Relaxed structures from a DFT study of an adlayer of (CH3)3CN on Mo(110)

They can include metastable forms and reference structures, such as a clean host or a free molecule. Learned potentials proposed many of the starting structures, and made any amorphous part.

A slab (C24H54Mo100N6), relaxed in rev-vdW-DF2 with the first 50 atoms held:
184
Lattice="13.6343 0 0 -4.5448 12.8545 0 0 0 25" pbc="T T F"
Mo 0 0 6
Mo 2.727 0 6
Mo 5.454 0 6
Mo 8.181 0 6
Mo 10.907 0 6
Mo -0.909 2.571 6
Mo 1.818 2.571 6
Mo 4.545 2.571 6
Mo 7.272 2.571 6
Mo 9.998 2.571 6
Mo -1.818 5.142 6
Mo 0.909 5.142 6
Mo 3.636 5.142 6
Mo 6.363 5.142 6
Mo 9.089 5.142 6
Mo -2.727 7.713 6
Mo 0 7.713 6
Mo 2.727 7.713 6
Mo 5.454 7.713 6
Mo 8.181 7.713 6
Mo -3.636 10.284 6
Mo -0.909 10.284 6
Mo 1.818 10.284 6
Mo 4.545 10.284 6
Mo 7.272 10.284 6
Mo 0.909 1.286 8.226
Mo 3.636 1.286 8.226
Mo 6.363 1.286 8.226
Mo 9.089 1.286 8.226
Mo 11.816 1.286 8.226
Mo 0 3.856 8.226
Mo 2.727 3.856 8.226
Mo 5.454 3.856 8.226
Mo 8.181 3.856 8.226
Mo 10.907 3.856 8.226
Mo -0.909 6.427 8.226
Mo 1.818 6.427 8.226
Mo 4.545 6.427 8.226
Mo 7.272 6.427 8.226
Mo 9.999 6.427 8.226
Mo -1.818 8.998 8.226
Mo 0.909 8.998 8.226
Mo 3.636 8.998 8.226
Mo 6.363 8.998 8.226
Mo 9.089 8.998 8.226
Mo -2.727 11.569 8.226
Mo 0 11.569 8.226
Mo 2.727 11.569 8.226
Mo 5.454 11.569 8.226
Mo 8.181 11.569 8.226
Mo 10.912 0.012 10.447
Mo 1.808 2.582 10.384
Mo 9.99 2.558 10.445
Mo 9.109 5.146 10.435
Mo 0.008 7.73 10.442
Mo 2.724 7.705 10.439
Mo 5.45 7.726 10.436
Mo 8.181 7.707 10.443
Mo 10.905 7.707 10.444
Mo 7.252 10.28 10.435
Mo 0.905 12.853 10.38
Mo 2.733 0.005 10.47
Mo -0.91 2.579 10.473
Mo 4.541 2.58 10.485
Mo 7.265 2.584 10.47
Mo 0.903 5.15 10.475
Mo 3.642 5.146 10.48
Mo 6.358 5.143 10.494
Mo 11.806 5.152 10.48
Mo -0.909 10.277 10.472
Mo 1.82 10.286 10.47
Mo 4.552 10.275 10.487
Mo 9.997 10.274 10.481
Mo -4.537 12.839 10.466
Mo 3.636 12.852 10.473
Mo 9.156 1.246 12.613
Mo 0.905 1.337 12.615
Mo 3.636 1.281 12.557
Mo 6.337 1.267 12.625
Mo 11.745 1.328 12.606
Mo 0.073 3.793 12.599
Mo 2.702 3.835 12.634
Mo 8.161 3.839 12.637
Mo 4.529 6.397 12.649
Mo 7.25 6.401 12.563
Mo 1.716 6.493 12.61
Mo 9.957 6.455 12.624
Mo 0.944 9.005 12.627
Mo 6.412 8.963 12.601
Mo 9.128 9.014 12.572
Mo 0.014 11.599 12.65
Mo 8.179 11.596 12.629
Mo 2.655 11.653 12.568
Mo 10.873 3.861 12.668
Mo -0.942 6.418 12.651
Mo -1.808 9.04 12.665
Mo 3.674 9.008 12.664
Mo -2.743 11.604 12.68
Mo 5.484 11.557 12.686
Mo 5.43 3.842 12.803
N 11.32 5.485 13.948
N -4.137 12.622 13.931
N 6.896 2.779 13.964
N 3.928 4.857 14.001
N 5.081 9.907 13.958
N -0.429 10.027 13.957
H 1.514 5.897 14.713
H 2.841 7.138 14.928
H 9.12 1.716 15.05
H 1.733 9.061 15.109
H 10.304 3.425 15.245
H 7.399 9.336 15.203
H 6.258 11.901 15.227
H 7.812 0.511 15.292
H 11.998 0.817 15.321
H 1.766 3.665 15.34
C 2.392 6.22 15.337
H 2.003 1.331 15.447
H -0.29 1.982 15.448
C 7.126 2.559 15.423
C 3.412 5.09 15.395
C 11.214 5.413 15.44
H 9.111 6.04 15.358
H 0.403 7.922 15.372
C 5.303 9.942 15.443
C -0.176 10.004 15.435
H 1.441 11.466 15.414
C -4.185 12.774 15.416
H 6.279 8 15.537
H 5.515 1.121 15.591
C 8.196 1.486 15.627
H 9.63 10.612 15.635
H -2.038 12.501 15.613
H 8.576 4.129 15.673
H 10.258 7.354 15.663
C 0.815 8.881 15.695
H -0.162 12.182 15.656
C 12.981 1.002 15.795
H 11.999 3.425 15.752
H 6.913 4.694 15.775
H -0.279 5.338 15.771
H -2.016 8.901 15.767
C 6.506 9.049 15.782
H 4.583 11.946 15.81
C 1.738 0.369 15.909
H 5.042 2.795 15.925
H 3.278 2.959 15.935
C 2.667 3.866 15.947
C 11.044 3.952 15.868
H 5.185 6.255 15.874
C 10.041 6.3 15.888
H -0.991 6.976 15.872
H 3.849 8.4 15.935
H 7.996 11.236 15.863
C 0.464 11.315 15.905
C 5.527 11.393 15.879
H 3.223 10.074 16.024
C 5.836 2.059 16.068
C 7.585 3.874 16.051
C -1.148 5.921 16.11
C 9.051 11.443 16.058
C 4.091 9.432 16.214
C -1.466 9.744 16.21
H -2.12 10.618 16.192
H 1.968 6.445 16.327
C 4.528 5.515 16.357
H 8.492 1.409 16.687
H 5.137 4.665 16.678
H 1.094 8.819 16.761
H 12.831 1.043 16.887
H 10.729 3.877 16.923
H 6.752 9.113 16.855
H 5.887 11.449 16.92
H 1.751 0.48 17.006
H 2.35 4.057 16.986
H 9.866 6.2 16.972
H 0.618 11.296 16.997
H 5.975 1.884 17.147
H 7.639 3.798 17.15
H 9.2 11.472 17.149
H -1.227 5.823 17.205
H 4.093 5.973 17.259
H -1.242 9.506 17.263
H 4.301 9.451 17.297

A slab (C28H63Mo100N7), relaxed in rev-vdW-DF2 with the first 50 atoms held:
198
Lattice="13.6343 0 0 -4.5448 12.8545 0 0 0 25" pbc="T T F"
Mo 0 0 6
Mo 2.727 0 6
Mo 5.454 0 6
Mo 8.181 0 6
Mo 10.907 0 6
Mo -0.909 2.571 6
Mo 1.818 2.571 6
Mo 4.545 2.571 6
Mo 7.272 2.571 6
Mo 9.998 2.571 6
Mo -1.818 5.142 6
Mo 0.909 5.142 6
Mo 3.636 5.142 6
Mo 6.363 5.142 6
Mo 9.089 5.142 6
Mo -2.727 7.713 6
Mo 0 7.713 6
Mo 2.727 7.713 6
Mo 5.454 7.713 6
Mo 8.181 7.713 6
Mo -3.636 10.284 6
Mo -0.909 10.284 6
Mo 1.818 10.284 6
Mo 4.545 10.284 6
Mo 7.272 10.284 6
Mo 0.909 1.286 8.226
Mo 3.636 1.286 8.226
Mo 6.363 1.286 8.226
Mo 9.089 1.286 8.226
Mo 11.816 1.286 8.226
Mo 0 3.856 8.226
Mo 2.727 3.856 8.226
Mo 5.454 3.856 8.226
Mo 8.181 3.856 8.226
Mo 10.907 3.856 8.226
Mo -0.909 6.427 8.226
Mo 1.818 6.427 8.226
Mo 4.545 6.427 8.226
Mo 7.272 6.427 8.226
Mo 9.999 6.427 8.226
Mo -1.818 8.998 8.226
Mo 0.909 8.998 8.226
Mo 3.636 8.998 8.226
Mo 6.363 8.998 8.226
Mo 9.089 8.998 8.226
Mo -2.727 11.569 8.226
Mo 0 11.569 8.226
Mo 2.727 11.569 8.226
Mo 5.454 11.569 8.226
Mo 8.181 11.569 8.226
Mo 2.724 0.011 10.437
Mo 3.633 5.14 10.386
Mo 9.107 5.133 10.449
Mo 0.005 7.71 10.391
Mo 8.169 7.714 10.446
Mo 4.543 10.265 10.447
Mo 7.281 10.287 10.427
Mo -4.538 12.848 10.429
Mo 0.922 12.841 10.444
Mo 8.193 0.002 10.453
Mo 10.905 0.013 10.467
Mo -0.886 2.587 10.473
Mo 1.81 2.578 10.469
Mo 4.549 2.566 10.473
Mo 7.27 2.578 10.477
Mo 9.995 2.562 10.452
Mo -1.803 5.13 10.475
Mo 0.907 5.136 10.487
Mo 6.361 5.148 10.473
Mo -2.721 7.707 10.481
Mo 2.72 7.707 10.472
Mo 5.437 7.727 10.467
Mo -3.624 10.276 10.478
Mo -0.909 10.28 10.477
Mo 1.826 10.28 10.459
Mo 8.191 11.558 12.496
Mo 3.714 1.201 12.589
Mo 0.931 1.266 12.638
Mo 9.11 1.289 12.63
Mo 11.858 1.311 12.637
Mo 2.743 3.877 12.615
Mo 5.379 3.933 12.624
Mo 10.935 3.872 12.645
Mo -0.881 6.416 12.643
Mo 1.811 6.435 12.567
Mo 4.533 6.425 12.617
Mo 7.35 6.412 12.593
Mo 9.923 6.461 12.613
Mo -1.762 8.924 12.642
Mo 0.895 8.967 12.63
Mo 6.356 9.015 12.643
Mo 5.431 11.542 12.647
Mo 0.002 11.591 12.605
Mo 2.756 11.573 12.624
Mo 6.406 1.34 12.681
Mo 8.188 3.823 12.673
Mo 3.665 8.984 12.691
Mo 9.101 9.011 12.681
Mo -2.721 11.534 12.686
Mo 0.019 3.836 12.803
N 10.456 0.294 13.903
N 1.401 10.575 13.881
N 1.494 2.766 13.978
N 6.653 3.011 13.985
N -1.429 4.871 14.023
N 5.08 8.018 13.988
N -3.076 9.916 14.006
H 4.066 2.059 14.731
H 6.434 5.856 14.748
H 10.823 7.058 14.732
H 9.779 5.572 14.833
H 2.848 0.712 14.893
H 12.946 0.502 14.955
H 7.425 7.35 14.952
H 8.944 3.353 15.139
H 3.351 4.359 15.07
H 8.216 9.503 15.092
H 7.291 11.172 15.105
H 12.049 2.013 15.178
H 3.73 6.162 15.207
C 10.84 0.218 15.343
C 3.213 1.663 15.329
C 10.593 6.146 15.323
H 7.447 0.975 15.365
C 2.063 2.668 15.363
C -1.797 5.264 15.424
H -0.23 6.782 15.42
C 6.601 6.752 15.38
C 5.337 7.611 15.411
H 0.134 8.782 15.397
C 1.4 10.529 15.367
H -0.632 11.26 15.413
C 12.133 0.974 15.53
C 6.825 3.039 15.477
H 1.86 8.421 15.475
C -3.323 9.924 15.491
H 3.518 10.223 15.48
H 5.571 11.074 15.519
H 3.04 11.924 15.495
H 9.35 11.865 15.492
H 0.6 12.518 15.483
H 5.285 4.584 15.585
H 1.734 4.785 15.643
H 8.061 4.816 15.596
H 9.145 8.096 15.643
H -1.795 8.387 15.74
C 6.497 11.624 15.718
H 10.749 3.426 15.821
C 8.141 3.742 15.791
C 2.545 4.056 15.755
C 1.084 9.113 15.832
C 9.014 9.174 15.78
C 0.344 11.519 15.846
H -2.538 11.926 15.811
C 2.775 10.93 15.875
H 5.794 1.224 15.951
C 6.815 1.61 15.996
H 9.461 1.771 15.982
C 4.13 6.851 15.961
C -3.458 11.357 16
C -0.652 6.026 16.099
H 6.513 9.301 16.116
C 5.702 3.791 16.207
H 3.329 7.553 16.225
C 9.805 0.79 16.303
H 0.841 1.123 16.274
H 3.603 1.428 16.333
C 11.452 4.092 16.328
H 10.222 6.467 16.308
C -2.211 9.232 16.294
H 8.947 0.12 16.402
C 1.095 2.174 16.427
H 0.186 2.778 16.433
H 0.152 5.335 16.378
H 6.911 6.413 16.38
C 5.632 8.732 16.406
H 4.888 3.119 16.489
H 4.784 9.408 16.542
H -1.398 9.914 16.544
H 12.416 0.992 16.592
H 12.322 3.514 16.646
H 8.433 3.603 16.845
H 2.926 4.091 16.788
H 8.679 9.35 16.816
H 6.761 11.514 16.784
H 4.395 6.286 16.867
H 1.018 9.048 16.932
H 0.263 11.54 16.947
H 7.157 1.552 17.042
H -1.002 6.523 17.018
H 2.821 10.935 16.978
H 6.089 4.245 17.134
H -3.651 11.364 17.087
H 10.966 4.477 17.24
H -2.623 8.848 17.242
H 10.261 0.895 17.301
H 1.572 2.265 17.417
H 5.84 8.271 17.386

A slab (C28H63Mo100N7), relaxed in rev-vdW-DF2 with the first 50 atoms held:
198
Lattice="13.6343 0 0 -4.5448 12.8545 0 0 0 25" pbc="T T F"
Mo 0 0 6
Mo 2.727 0 6
Mo 5.454 0 6
Mo 8.181 0 6
Mo 10.907 0 6
Mo -0.909 2.571 6
Mo 1.818 2.571 6
Mo 4.545 2.571 6
Mo 7.272 2.571 6
Mo 9.998 2.571 6
Mo -1.818 5.142 6
Mo 0.909 5.142 6
Mo 3.636 5.142 6
Mo 6.363 5.142 6
Mo 9.089 5.142 6
Mo -2.727 7.713 6
Mo 0 7.713 6
Mo 2.727 7.713 6
Mo 5.454 7.713 6
Mo 8.181 7.713 6
Mo -3.636 10.284 6
Mo -0.909 10.284 6
Mo 1.818 10.284 6
Mo 4.545 10.284 6
Mo 7.272 10.284 6
Mo 0.909 1.286 8.226
Mo 3.636 1.286 8.226
Mo 6.363 1.286 8.226
Mo 9.089 1.286 8.226
Mo 11.816 1.286 8.226
Mo 0 3.856 8.226
Mo 2.727 3.856 8.226
Mo 5.454 3.856 8.226
Mo 8.181 3.856 8.226
Mo 10.907 3.856 8.226
Mo -0.909 6.427 8.226
Mo 1.818 6.427 8.226
Mo 4.545 6.427 8.226
Mo 7.272 6.427 8.226
Mo 9.999 6.427 8.226
Mo -1.818 8.998 8.226
Mo 0.909 8.998 8.226
Mo 3.636 8.998 8.226
Mo 6.363 8.998 8.226
Mo 9.089 8.998 8.226
Mo -2.727 11.569 8.226
Mo 0 11.569 8.226
Mo 2.727 11.569 8.226
Mo 5.454 11.569 8.226
Mo 8.181 11.569 8.226
Mo 2.719 0.011 10.443
Mo 10.914 0.008 10.427
Mo -0.873 2.618 10.442
Mo 9.996 2.561 10.441
Mo 3.639 5.133 10.391
Mo 9.107 5.136 10.449
Mo 0.001 7.715 10.395
Mo 4.52 10.249 10.433
Mo 7.282 10.294 10.437
Mo 0.92 12.836 10.447
Mo 9.09 12.846 10.437
Mo 3.651 12.853 10.447
Mo 1.818 2.579 10.473
Mo 4.56 2.561 10.478
Mo 7.286 2.564 10.496
Mo -1.807 5.142 10.476
Mo 0.91 5.141 10.488
Mo 6.368 5.136 10.478
Mo 2.714 7.703 10.472
Mo 5.436 7.716 10.47
Mo 8.164 7.72 10.451
Mo 10.904 7.717 10.485
Mo -0.919 10.284 10.482
Mo 1.815 10.279 10.465
Mo 9.994 10.286 10.497
Mo 3.72 1.201 12.588
Mo 9.227 1.199 12.588
Mo 0.949 1.289 12.647
Mo 11.937 1.444 12.571
Mo 2.753 3.874 12.627
Mo 5.394 3.91 12.637
Mo 1.805 6.431 12.564
Mo 4.531 6.402 12.622
Mo 7.35 6.397 12.598
Mo 9.913 6.455 12.6
Mo -1.772 8.929 12.648
Mo 0.884 8.974 12.645
Mo 6.345 8.973 12.645
Mo 5.354 11.421 12.591
Mo -0.002 11.592 12.61
Mo 2.735 11.561 12.645
Mo 8.054 11.665 12.571
Mo 6.421 1.326 12.687
Mo 8.19 3.802 12.681
Mo 10.941 3.89 12.655
Mo -0.888 6.432 12.652
Mo 3.643 8.954 12.706
Mo 9.074 9.052 12.688
Mo -2.765 11.543 12.688
Mo 0.024 3.862 12.825
N 6.399 12.846 13.705
N 1.413 10.584 13.915
N 1.488 2.782 13.995
N 6.685 2.973 14.003
N -1.451 4.891 14.037
N 5.066 7.997 13.994
N -3.069 9.919 14.005
H 10.799 7.054 14.737
H 4.022 1.992 14.767
H 6.459 5.861 14.752
H 9.743 5.581 14.865
H 2.764 0.699 14.98
H 9.459 1.701 14.992
H 7.411 7.369 14.997
H 8.196 9.51 15.036
H 12.059 1.972 15.133
H 3.36 4.349 15.059
C 10.925 0.135 15.196
H 8.929 3.407 15.187
H 3.718 6.142 15.197
H 0.051 8.763 15.25
H 13.029 0.513 15.312
H 7.129 0.86 15.313
C 10.567 6.152 15.341
H 9.403 11.883 15.341
H 8.812 0.085 15.392
C 3.158 1.649 15.383
C 2.039 2.69 15.387
C -1.828 5.264 15.441
C 6.592 6.753 15.4
C 5.316 7.595 15.418
C 1.332 10.495 15.401
H 5.625 11.013 15.433
H -0.69 11.265 15.355
C 6.808 2.999 15.505
H -0.265 6.782 15.463
H 1.761 8.378 15.489
C -3.348 9.925 15.484
H 3.465 10.287 15.524
H 0.564 12.499 15.52
C 9.624 0.786 15.59
C 12.094 0.983 15.62
H 5.337 4.611 15.559
H 1.75 4.816 15.626
H 9.133 8.092 15.555
H 7.386 11.133 15.644
C 8.988 9.162 15.727
H 10.736 3.402 15.802
C 2.549 4.074 15.751
H 8.014 4.785 15.789
H -1.858 8.364 15.819
C 0.959 9.069 15.788
C 0.268 11.497 15.843
C 6.433 11.63 15.848
C 8.119 3.699 15.871
H -2.555 11.903 15.92
C 4.105 6.834 15.954
C 2.668 10.835 16.045
C -3.507 11.359 15.977
H 2.884 11.904 15.97
C 6.741 1.57 16.054
C -0.682 6.012 16.128
C 5.678 3.784 16.184
H 3.299 7.539 16.197
H 6.49 9.275 16.154
H 5.703 1.293 16.256
C 11.407 4.084 16.331
H 10.209 6.487 16.327
C -2.263 9.242 16.327
H 0.819 1.188 16.396
H 3.542 1.442 16.395
H 0.126 2.832 16.381
H 4.82 3.147 16.397
H 0.124 5.315 16.386
H 6.886 6.406 16.402
C 5.592 8.719 16.416
C 1.048 2.255 16.459
H 4.748 9.405 16.517
H -1.439 9.915 16.561
H 9.611 1.072 16.654
H 12.101 1.132 16.712
H 12.273 3.523 16.686
H 2.932 4.125 16.782
H 8.633 9.297 16.763
H 8.427 3.462 16.903
H 4.355 6.276 16.869
H 0.784 8.97 16.872
H 0.13 11.496 16.939
H 6.299 11.704 16.941
H 7.303 1.458 16.994
H -3.858 11.384 17.023
H 6.028 4.197 17.145
H -1.027 6.488 17.06
H 2.67 10.559 17.113
H 10.88 4.463 17.222
H -2.701 8.909 17.283
H 5.76 8.259 17.404
H 1.489 2.443 17.451

A slab (C28H63Mo100N7), relaxed in rev-vdW-DF2 with the first 50 atoms held:
198
Lattice="13.6343 0 0 -4.5448 12.8545 0 0 0 25" pbc="T T F"
Mo 0 0 6
Mo 2.727 0 6
Mo 5.454 0 6
Mo 8.181 0 6
Mo 10.907 0 6
Mo -0.909 2.571 6
Mo 1.818 2.571 6
Mo 4.545 2.571 6
Mo 7.272 2.571 6
Mo 9.998 2.571 6
Mo -1.818 5.142 6
Mo 0.909 5.142 6
Mo 3.636 5.142 6
Mo 6.363 5.142 6
Mo 9.089 5.142 6
Mo -2.727 7.713 6
Mo 0 7.713 6
Mo 2.727 7.713 6
Mo 5.454 7.713 6
Mo 8.181 7.713 6
Mo -3.636 10.284 6
Mo -0.909 10.284 6
Mo 1.818 10.284 6
Mo 4.545 10.284 6
Mo 7.272 10.284 6
Mo 0.909 1.286 8.226
Mo 3.636 1.286 8.226
Mo 6.363 1.286 8.226
Mo 9.089 1.286 8.226
Mo 11.816 1.286 8.226
Mo 0 3.856 8.226
Mo 2.727 3.856 8.226
Mo 5.454 3.856 8.226
Mo 8.181 3.856 8.226
Mo 10.907 3.856 8.226
Mo -0.909 6.427 8.226
Mo 1.818 6.427 8.226
Mo 4.545 6.427 8.226
Mo 7.272 6.427 8.226
Mo 9.999 6.427 8.226
Mo -1.818 8.998 8.226
Mo 0.909 8.998 8.226
Mo 3.636 8.998 8.226
Mo 6.363 8.998 8.226
Mo 9.089 8.998 8.226
Mo -2.727 11.569 8.226
Mo 0 11.569 8.226
Mo 2.727 11.569 8.226
Mo 5.454 11.569 8.226
Mo 8.181 11.569 8.226
Mo 2.724 0.014 10.44
Mo 13.626 0.003 10.438
Mo 3.629 5.146 10.392
Mo 9.11 5.136 10.448
Mo -0.007 7.718 10.385
Mo 8.167 7.712 10.438
Mo 7.274 10.287 10.43
Mo 0.92 12.844 10.439
Mo 8.183 0.009 10.451
Mo 10.897 0.004 10.471
Mo -0.898 2.579 10.461
Mo 1.814 2.575 10.466
Mo 4.548 2.575 10.473
Mo 7.268 2.576 10.482
Mo 9.988 2.558 10.454
Mo -1.801 5.125 10.467
Mo 0.914 5.146 10.474
Mo 6.362 5.147 10.476
Mo -2.723 7.713 10.474
Mo 2.72 7.719 10.484
Mo 5.44 7.722 10.472
Mo -3.633 10.28 10.474
Mo -0.912 10.288 10.478
Mo 1.827 10.28 10.467
Mo 4.531 10.254 10.456
Mo 8.181 11.549 12.518
Mo 0.902 1.286 12.645
Mo 3.645 1.262 12.594
Mo 9.109 1.271 12.641
Mo 2.742 3.876 12.635
Mo 5.396 3.938 12.63
Mo 10.919 3.868 12.635
Mo 1.817 6.429 12.56
Mo 4.519 6.435 12.624
Mo 7.351 6.408 12.59
Mo -0.893 6.452 12.618
Mo 9.929 6.461 12.601
Mo -1.758 8.949 12.647
Mo 0.887 8.982 12.628
Mo 5.426 11.539 12.627
Mo 2.72 11.576 12.612
Mo -0.076 11.653 12.604
Mo 6.394 1.331 12.67
Mo 11.844 1.323 12.658
Mo 8.189 3.834 12.678
Mo -0.015 3.872 12.69
Mo 6.346 9.011 12.658
Mo 9.093 9.01 12.665
Mo -2.747 11.527 12.676
Mo 3.629 9.015 12.792
N 10.454 0.254 13.931
N 2.257 2.24 13.915
N 6.688 3.008 13.993
N -1.405 4.87 13.974
N 5.096 8.012 14.006
N -3.12 9.896 13.996
N 2.132 10.012 13.958
H 6.555 5.839 14.697
H 0.796 12.194 14.747
H -0.306 10.746 14.846
H 12.985 0.405 14.889
H 10.955 7.056 14.863
H 9.906 5.595 14.966
H 7.461 7.389 14.951
H 7.369 11.093 14.995
H 12.073 1.909 15.146
H 9.094 3.269 15.055
H 4.098 5.792 15.06
H 4.448 1.589 15.219
H 3.71 4.04 15.15
H 7.792 1.012 15.271
H -0.141 6.801 15.292
C 0.546 11.274 15.321
H 3.155 12.005 15.325
C 10.899 0.115 15.357
C 2.437 2.341 15.394
H 2.006 4.454 15.418
C -1.643 5.235 15.408
C 10.755 6.131 15.433
C 6.67 6.734 15.351
C 5.354 7.51 15.396
H -1.438 8.597 15.429
H 8.27 9.434 15.358
C 1.776 10.367 15.363
H 3.227 0.344 15.517
C 12.194 0.872 15.499
C 6.976 2.977 15.469
H 8.219 4.752 15.502
C -3.24 9.854 15.495
H 5.676 10.934 15.468
H 9.262 7.997 15.639
H 0.35 2.583 15.738
C 8.307 3.681 15.716
C 2.814 3.771 15.724
H 3.241 7.164 15.741
H 0.79 8.459 15.685
C 6.591 11.507 15.659
H 9.316 11.726 15.686
H -2.548 11.885 15.699
H 6.1 1.022 15.787
C 3.534 1.361 15.785
C 4.187 6.612 15.788
C 7.062 1.528 15.905
H 10.93 3.398 15.888
H 5.568 4.591 15.903
C 9.153 9.055 15.892
C -0.436 5.987 15.974
H 3.817 10.541 16.047
C 2.919 11.156 15.979
C -3.389 11.269 16.04
H 0.952 0.933 16.058
C 1.177 1.996 16.15
H 0.424 5.314 16.082
C -1.993 9.219 16.147
H 9.671 1.691 16.235
C 1.477 9.132 16.212
C 11.698 4.045 16.323
H 6.994 6.376 16.341
H 6.395 9.201 16.3
H 0.224 11.601 16.322
C 9.954 0.655 16.429
C 5.937 3.673 16.356
H 2.398 8.584 16.439
H 9.06 0.043 16.536
H 12.524 0.907 16.547
H -1.038 3.454 16.524
H 10.456 6.409 16.456
C 5.53 8.563 16.489
H -1.307 9.986 16.52
H 5.089 3.026 16.577
H 4.636 9.178 16.62
H 6.904 11.359 16.707
H 8.632 3.57 16.765
H 3.019 3.915 16.797
H 4.311 6.187 16.797
H 3.752 1.393 16.866
H 7.367 1.444 16.961
H -0.668 6.415 16.962
H -2.276 8.586 17.002
H 8.969 9.136 16.977
H 2.658 11.528 16.983
H -3.397 11.264 17.144
H 1.286 2.237 17.22
H 1.018 9.425 17.17
H 6.407 3.936 17.318
H 11.325 4.414 17.292
H 10.489 0.629 17.393
H 5.705 8.04 17.443

A slab (C28H63Mo100N7), relaxed in rev-vdW-DF2 with the first 50 atoms held:
198
Lattice="13.6343 0 0 -4.5448 12.8545 0 0 0 25" pbc="T T F"
Mo 0 0 6
Mo 2.727 0 6
Mo 5.454 0 6
Mo 8.181 0 6
Mo 10.907 0 6
Mo -0.909 2.571 6
Mo 1.818 2.571 6
Mo 4.545 2.571 6
Mo 7.272 2.571 6
Mo 9.998 2.571 6
Mo -1.818 5.142 6
Mo 0.909 5.142 6
Mo 3.636 5.142 6
Mo 6.363 5.142 6
Mo 9.089 5.142 6
Mo -2.727 7.713 6
Mo 0 7.713 6
Mo 2.727 7.713 6
Mo 5.454 7.713 6
Mo 8.181 7.713 6
Mo -3.636 10.284 6
Mo -0.909 10.284 6
Mo 1.818 10.284 6
Mo 4.545 10.284 6
Mo 7.272 10.284 6
Mo 0.909 1.286 8.226
Mo 3.636 1.286 8.226
Mo 6.363 1.286 8.226
Mo 9.089 1.286 8.226
Mo 11.816 1.286 8.226
Mo 0 3.856 8.226
Mo 2.727 3.856 8.226
Mo 5.454 3.856 8.226
Mo 8.181 3.856 8.226
Mo 10.907 3.856 8.226
Mo -0.909 6.427 8.226
Mo 1.818 6.427 8.226
Mo 4.545 6.427 8.226
Mo 7.272 6.427 8.226
Mo 9.999 6.427 8.226
Mo -1.818 8.998 8.226
Mo 0.909 8.998 8.226
Mo 3.636 8.998 8.226
Mo 6.363 8.998 8.226
Mo 9.089 8.998 8.226
Mo -2.727 11.569 8.226
Mo 0 11.569 8.226
Mo 2.727 11.569 8.226
Mo 5.454 11.569 8.226
Mo 8.181 11.569 8.226
Mo 1.823 2.566 10.398
Mo 9.985 2.574 10.446
Mo 6.358 5.121 10.444
Mo 9.101 5.149 10.438
Mo -2.725 7.706 10.428
Mo -0.008 7.731 10.432
Mo 2.735 7.702 10.44
Mo 7.264 10.275 10.448
Mo 0.914 12.849 10.386
Mo 6.384 12.851 10.443
Mo 8.182 0.003 10.474
Mo -0.903 2.569 10.48
Mo 4.541 2.561 10.47
Mo 7.261 2.586 10.464
Mo -1.813 5.141 10.483
Mo 0.906 5.139 10.474
Mo 3.642 5.137 10.463
Mo 5.465 7.712 10.457
Mo 8.177 7.723 10.463
Mo -3.614 10.31 10.461
Mo -0.919 10.291 10.466
Mo 1.825 10.28 10.477
Mo 4.546 10.289 10.477
Mo -4.53 12.846 10.484
Mo -1.815 12.849 10.488
Mo 10.008 6.428 12.55
Mo 0.948 1.275 12.645
Mo 3.642 1.284 12.562
Mo 6.358 1.259 12.621
Mo 9.166 1.28 12.587
Mo 11.742 1.335 12.611
Mo 0.056 3.793 12.638
Mo 2.719 3.833 12.624
Mo 8.183 3.881 12.648
Mo 4.565 6.421 12.634
Mo 7.244 6.394 12.636
Mo 1.804 6.47 12.59
Mo 0.964 8.936 12.584
Mo -1.825 8.984 12.629
Mo 6.385 8.989 12.643
Mo 9.119 9.027 12.593
Mo 0.037 11.593 12.621
Mo 2.68 11.63 12.647
Mo 5.497 3.831 12.681
Mo 10.931 3.884 12.688
Mo -0.905 6.398 12.681
Mo 3.668 9.043 12.669
Mo 5.482 11.546 12.657
Mo 8.214 11.591 12.665
Mo -2.698 11.546 12.805
N 3.155 5.461 13.868
N 7.751 7.997 13.903
N -1.175 10.476 13.947
N 6.902 2.828 13.964
N -1.25 4.787 14.026
N 4.024 10.688 13.976
N -4.158 12.549 14.051
H 12.592 1.957 14.615
H 11.649 0.41 14.836
H 8.223 0.722 14.846
H 9.415 6.231 14.855
H 10.229 7.84 14.882
H 1.194 9.546 14.893
H 9.268 2.182 14.991
H 1.619 1.776 15.093
H -0.09 8.294 15.071
H 10.039 4.521 15.171
H 6.34 11.2 15.173
C 12.426 1.069 15.269
H 1.886 3.646 15.33
H 1.106 6.141 15.309
C 8.133 7.88 15.342
H 5.335 8.846 15.345
H 8.85 9.908 15.327
H 0.647 11.922 15.262
C 0.081 0.257 15.421
H 5.683 0.939 15.368
C 8.415 1.637 15.438
C 7.17 2.519 15.406
H 3.618 3.307 15.435
C 3.121 5.402 15.352
H -1.822 6.942 15.355
C 9.482 7.207 15.384
C -0.781 10.321 15.381
C -1.455 4.803 15.526
H 5.218 5.103 15.516
H 4.724 6.802 15.488
H 2.32 7.4 15.535
C 0.293 9.241 15.475
C 4.253 10.702 15.456
H 5.316 12.602 15.545
H 6.897 6.147 15.579
H 10.897 3.064 15.674
H -0.017 3.178 15.677
H 8.123 4.445 15.715
H 3.614 8.665 15.744
C 2.821 3.979 15.789
C 10.832 4.146 15.833
C 2.05 6.376 15.819
C 5.483 11.547 15.777
H 2.659 12.163 15.754
H -0.96 12.448 15.771
C 1.271 1.094 15.885
C 4.467 5.814 15.881
C 4.505 9.28 15.923
H -2.852 10.48 15.89
C -0.221 11.647 15.88
C 5.989 1.768 16.022
C 8.247 9.25 15.97
H 2.107 0.429 16.131
H 5.125 2.432 16.147
C -1.405 6.234 16.077
H -2.21 8.843 16.095
H 7.255 9.695 16.092
H 12.039 1.443 16.227
C 7.182 7.024 16.163
C -1.983 9.906 16.219
C 3.055 11.26 16.227
C 7.46 3.758 16.252
C -0.393 3.997 16.288
H -0.381 6.546 16.286
H 2.252 10.524 16.292
H 9.802 7.005 16.414
H 7.979 11.555 16.406
H 8.695 1.338 16.46
H 6.543 4.288 16.519
H 6.287 7.57 16.462
H 0.62 9.067 16.514
H 0.454 4.613 16.591
C 8.875 12.148 16.58
H 1.028 1.676 16.786
H -3.92 11.494 16.821
H 5.744 11.466 16.846
H 2.737 3.892 16.886
H 10.531 4.319 16.88
H 1.904 6.335 16.912
H 0.097 11.586 16.933
H 6.256 1.363 17.012
H 4.494 5.842 16.985
H -1.961 6.308 17.024
H 4.747 9.243 16.998
H 8.722 9.19 16.963
H 7.684 6.682 17.082
H 7.955 3.462 17.191
H -0.83 3.566 17.204
H -1.804 10.096 17.29
H 3.36 11.516 17.256
H 8.688 12.77 17.471
